Relaxed structures from a DFT study of the reaction MoH2Cp2* → MoHCp2* + H* on Mo(110) precovered with 11.4 O per nm²

They can include metastable forms and reference structures, such as a clean host or a free molecule. Learned potentials proposed many of the starting structures, and made any amorphous part.

A slab (Mo100O20), relaxed in rev-vdW-DF2 with the first 50 atoms held:
120
Lattice="13.6343 0 0 -4.5448 12.8545 0 0 0 25" pbc="T T F"
Mo 0 0 6
Mo 2.727 0 6
Mo 5.454 0 6
Mo 8.181 0 6
Mo 10.907 0 6
Mo -0.909 2.571 6
Mo 1.818 2.571 6
Mo 4.545 2.571 6
Mo 7.272 2.571 6
Mo 9.998 2.571 6
Mo -1.818 5.142 6
Mo 0.909 5.142 6
Mo 3.636 5.142 6
Mo 6.363 5.142 6
Mo 9.089 5.142 6
Mo -2.727 7.713 6
Mo 0 7.713 6
Mo 2.727 7.713 6
Mo 5.454 7.713 6
Mo 8.181 7.713 6
Mo -3.636 10.284 6
Mo -0.909 10.284 6
Mo 1.818 10.284 6
Mo 4.545 10.284 6
Mo 7.272 10.284 6
Mo 0.909 1.286 8.226
Mo 3.636 1.286 8.226
Mo 6.363 1.286 8.226
Mo 9.089 1.286 8.226
Mo 11.816 1.286 8.226
Mo 0 3.856 8.226
Mo 2.727 3.856 8.226
Mo 5.454 3.856 8.226
Mo 8.181 3.856 8.226
Mo 10.907 3.856 8.226
Mo -0.909 6.427 8.226
Mo 1.818 6.427 8.226
Mo 4.545 6.427 8.226
Mo 7.272 6.427 8.226
Mo 9.999 6.427 8.226
Mo -1.818 8.998 8.226
Mo 0.909 8.998 8.226
Mo 3.636 8.998 8.226
Mo 6.363 8.998 8.226
Mo 9.089 8.998 8.226
Mo -2.727 11.569 8.226
Mo 0 11.569 8.226
Mo 2.727 11.569 8.226
Mo 5.454 11.569 8.226
Mo 8.181 11.569 8.226
Mo 2.782 7.716 10.447
Mo -3.557 10.274 10.438
Mo -0.832 10.289 10.438
Mo 1.906 10.297 10.414
Mo 4.639 10.275 10.395
Mo 7.354 10.278 10.418
Mo 0.951 12.839 10.419
Mo 3.671 12.829 10.43
Mo 1.8 2.542 10.462
Mo 4.527 2.546 10.458
Mo 12.699 2.549 10.451
Mo 7.246 2.559 10.453
Mo 9.968 2.553 10.461
Mo 0.867 5.151 10.504
Mo 3.591 5.159 10.507
Mo 6.315 5.161 10.499
Mo 9.042 5.156 10.501
Mo 11.772 5.151 10.502
Mo -2.681 7.69 10.467
Mo 0.045 7.706 10.45
Mo 5.513 7.713 10.456
Mo 8.24 7.69 10.453
Mo -4.522 12.827 10.472
Mo -1.774 12.832 10.47
Mo 6.382 12.828 10.456
Mo 1.238 8.974 12.544
Mo 2.861 11.561 12.528
Mo 6.471 1.174 12.624
Mo 9.16 1.23 12.644
Mo -1.492 9.008 12.6
Mo 3.908 9.055 12.591
Mo 6.61 9.061 12.582
Mo 9.358 9.068 12.627
Mo 5.586 11.573 12.638
Mo 3.772 1.123 12.704
Mo 1 1.183 12.707
Mo 11.886 1.221 12.694
Mo -0.122 3.71 12.691
Mo 2.621 3.684 12.687
Mo 5.331 3.707 12.697
Mo 10.785 3.75 12.692
Mo 8.049 3.756 12.692
Mo -2.521 11.507 12.714
Mo 0.24 11.477 12.661
Mo 8.352 11.559 12.65
Mo 1.261 6.33 12.933
Mo 3.974 6.341 12.931
Mo 6.688 6.366 12.942
Mo -1.484 6.372 12.963
Mo 9.409 6.401 12.968
O 2.599 7.796 13.642
O 5.29 7.821 13.634
O -0.096 7.774 13.66
O 7.996 7.833 13.661
O 10.776 7.808 13.692
O 2.382 0.279 13.896
O 10.449 0.262 13.857
O 13.203 0.294 13.882
O 3.958 2.741 13.875
O 6.659 2.717 13.856
O 1.21 2.809 13.89
O 9.355 2.804 13.869
O 12.102 2.842 13.897
O -1.084 10.604 13.865
O 9.66 10.646 13.878
O -0.11 5.288 13.959
O 2.619 5.269 13.959
O 5.331 5.288 13.967
O 8.046 5.32 13.983
O 10.774 5.319 13.969
